Relaxed structures: Fm-3m CaS(100) on F-43m TiCoSb(110)

3 cells of CaS(100) on 2 of TiCoSb(110), with [011] along [1-10]; the film is strained by +2.7% and −3.1% in the plane and +0.3% along its normal. The learned potential PET-MAD placed the film on the substrate, for up to three pairs of terminations. DFT then relaxed up to 6 Å on each side of the interface, with the rest of the substrate held and the rest of the film rigid, and the same atoms of each slab alone.

The interface (21 Ca, 22 Co, 21 S, 22 Sb and 22 Ti atoms), relaxed in r2SCAN+rVV10:
108
Lattice="4.1292 0 0 0 11.679 0 0 0 53.76" pbc="T T F"
Sb 4.126 2.806 6.538
Sb 4.126 8.646 6.538
Co 2.061 4.296 6.885
Ti 4.128 5.751 6.851
Co 2.061 10.136 6.885
Ti 4.128 11.59 6.851
Ti 2.066 2.919 8.697
Ti 2.066 8.759 8.697
Co 4.126 1.406 8.766
Sb 2.063 5.836 8.813
Co 4.126 7.245 8.766
Sb 2.063 11.675 8.813
Sb 4.128 2.91 10.803
Ti 0.001 5.83 10.843
Sb 4.128 8.75 10.803
Ti 0.001 11.67 10.843
Co 2.063 4.369 10.855
Co 2.063 10.209 10.855
Sb 2.065 0 12.879
Co 0 1.46 12.879
Ti 2.065 2.92 12.879
Sb 2.065 5.84 12.879
Co 0 7.299 12.879
Ti 2.065 8.759 12.879
Ti 0 0 14.944
Sb 0 2.92 14.944
Co 2.065 4.38 14.944
Ti 0 5.84 14.944
Sb 0 8.759 14.944
Co 2.065 10.219 14.944
Sb 2.065 0 17.008
Co 0 1.46 17.008
Ti 2.065 2.92 17.008
Sb 2.065 5.84 17.008
Co 0 7.299 17.008
Ti 2.065 8.759 17.008
Ti 0 0 19.073
Sb 0 2.92 19.073
Co 2.065 4.38 19.073
Ti 0 5.84 19.073
Sb 0 8.759 19.073
Co 2.065 10.219 19.073
Sb 2.065 0 21.137
Co 0 1.46 21.137
Ti 2.065 2.92 21.137
Sb 2.065 5.84 21.137
Co 0 7.299 21.137
Ti 2.065 8.759 21.137
Sb 4.116 2.919 23.184
Co 2.053 4.383 23.21
Ti 4.121 5.838 23.209
Sb 4.123 8.753 23.212
Co 2.062 10.217 23.198
Ti 0.008 11.662 23.192
Sb 2.091 0.034 25.241
Co 0.016 1.43 25.208
Ti 2.027 2.952 25.243
Sb 2.049 5.854 25.276
Co 4.111 7.262 25.255
Ti 2.042 8.784 25.309
Sb 4.059 2.87 27.225
Co 2.074 10.226 27.201
Ti 4.123 5.75 27.294
Co 1.966 4.434 27.368
Sb 4.103 8.658 27.417
Ti 0.092 11.653 27.351
S 0.914 4.941 29.632
Ca 2.656 2.692 29.94
S 0.599 0.666 29.973
Ca 2.817 6.859 30.159
Ca 2.714 10.434 30.244
S 0.736 8.637 30.535
S 2.747 2.792 32.828
Ca 0.667 0.811 32.934
Ca 0.708 4.736 32.95
S 2.775 6.614 33.02
Ca 0.691 8.617 33.136
S 2.745 10.603 33.071
S 0.691 0.829 35.845
Ca 2.756 2.775 35.845
S 0.691 4.722 35.845
Ca 2.756 6.668 35.845
S 0.691 8.615 35.845
Ca 2.756 10.561 35.845
Ca 0.691 0.829 38.695
S 2.756 2.775 38.695
Ca 0.691 4.722 38.695
S 2.756 6.668 38.695
Ca 0.691 8.615 38.695
S 2.756 10.561 38.695
S 0.691 0.829 41.544
Ca 2.756 2.775 41.544
S 0.691 4.722 41.544
Ca 2.756 6.668 41.544
S 0.691 8.615 41.544
Ca 2.756 10.561 41.544
Ca 0.692 0.829 44.402
S 2.755 2.775 44.366
Ca 0.692 4.722 44.402
S 2.755 6.668 44.366
Ca 0.692 8.615 44.402
S 2.755 10.561 44.366
S 0.693 0.828 47.241
Ca 2.758 2.774 47.159
S 0.693 4.721 47.241
Ca 2.758 6.667 47.159
S 0.693 8.614 47.241
Ca 2.758 10.56 47.159

The strained slab of Fm-3m CaS(100) alone (21 Ca and 21 S atoms), relaxed in r2SCAN+rVV10:
42
Lattice="4.1292 0 0 0 11.679 0 0 0 30.24" pbc="T T F"
S 0.634 0.825 6.571
S 0.634 4.718 6.571
S 0.634 8.611 6.571
Ca 2.699 2.771 6.665
Ca 2.699 6.664 6.665
Ca 2.699 10.557 6.665
Ca 0.634 0.825 9.42
S 2.699 2.772 9.443
Ca 0.634 4.718 9.42
S 2.699 6.665 9.443
Ca 0.634 8.611 9.42
S 2.699 10.558 9.443
S 0.634 0.826 12.271
Ca 2.699 2.773 12.271
S 0.634 4.719 12.271
Ca 2.699 6.666 12.271
S 0.634 8.612 12.271
Ca 2.699 10.559 12.271
Ca 0.634 0.826 15.12
S 2.699 2.773 15.12
Ca 0.634 4.719 15.12
S 2.699 6.666 15.12
Ca 0.634 8.612 15.12
S 2.699 10.559 15.12
S 0.634 0.826 17.97
Ca 2.699 2.773 17.97
S 0.634 4.719 17.97
Ca 2.699 6.666 17.97
S 0.634 8.612 17.97
Ca 2.699 10.559 17.97
Ca 0.635 0.826 20.827
S 2.698 2.773 20.791
Ca 0.635 4.719 20.827
S 2.698 6.666 20.791
Ca 0.635 8.612 20.827
S 2.698 10.559 20.791
Ca 2.7 2.771 23.584
Ca 2.7 6.664 23.584
Ca 2.7 10.557 23.584
S 0.636 0.825 23.667
S 0.636 4.718 23.667
S 0.636 8.611 23.667
